Relaxed point defects in CsAuI3 (I4/mmm)

Each is one defect in a periodic cell, named by the atoms that it adds and removes. Nearby atoms may have rearranged, and its site needn't be the most stable one. Unless it was free, the lattice is the bulk crystal's, which may come from another functional.

One I vacancy (Au12Cs12I35, net moment 1 μB), relaxed in r2SCAN+rVV10:
59
Lattice="12.3247 4.1082 -5.9958 -4.1082 12.3247 -5.9958 0 24.6494 0" pbc="T T T"
I 8.426 16.611 -9.393
I 8.204 24.662 -9.372
I 8.214 32.891 -9.392
Cs 8.226 12.364 -9.01
Cs 4.11 16.424 -8.982
Cs 4.094 24.667 -9.009
Cs 8.254 28.777 -8.956
Cs 4.123 32.848 -8.978
Cs 8.16 20.604 -8.898
I 4.095 20.565 -8.626
I 4.112 28.76 -8.59
I 4.127 36.96 -8.618
I 10.182 6.338 -5.984
Au 8.239 8.2 -5.994
I 1.934 10.09 -6
I 6.314 10.069 -6.003
I 10.094 10.14 -6.002
Au 4.141 12.278 -6.002
Au -3.962 12.444 -5.991
Au 12.297 12.357 -5.992
I 1.571 14.348 -5.988
I 6.309 14.522 -6.037
I 10.101 14.536 -5.973
Au -0.056 16.375 -5.994
Au 8.209 16.427 -5.987
I -2.068 18.022 -5.998
I 6.316 18.321 -5.996
I 1.98 18.419 -5.997
Au 4.048 20.501 -5.999
I 6.298 22.748 -6.001
I 10.11 22.748 -6.006
I 1.889 22.776 -5.991
Au -0.013 24.659 -5.99
Au 8.222 24.659 -5.997
I -1.917 26.548 -5.997
I 1.877 26.57 -6.047
I 6.327 26.563 -5.99
I 10.139 26.56 -5.997
Au 4.092 28.745 -5.965
I 6.359 30.927 -5.979
I -1.937 31.013 -6.034
I 1.878 30.953 -6.008
Au -0.001 32.88 -6.013
I -1.864 34.821 -6.013
I 10.118 18.318 -5.942
I -1.9 22.74 -5.921
I 4.125 12.298 -3.385
I 4.119 20.546 -3.372
I 4.08 4.081 -3.34
Cs 4.181 24.606 -3.1
Cs -0.071 28.843 -3.11
Cs 4.088 8.169 -2.978
Cs 4.066 16.404 -3.044
Cs -0.008 20.538 -3.009
Cs 0.079 12.254 -2.883
I -0.034 16.4 -2.652
I 0.002 8.234 -2.615
I 0.206 24.853 -2.589
Au -0.02 16.425 -0.027
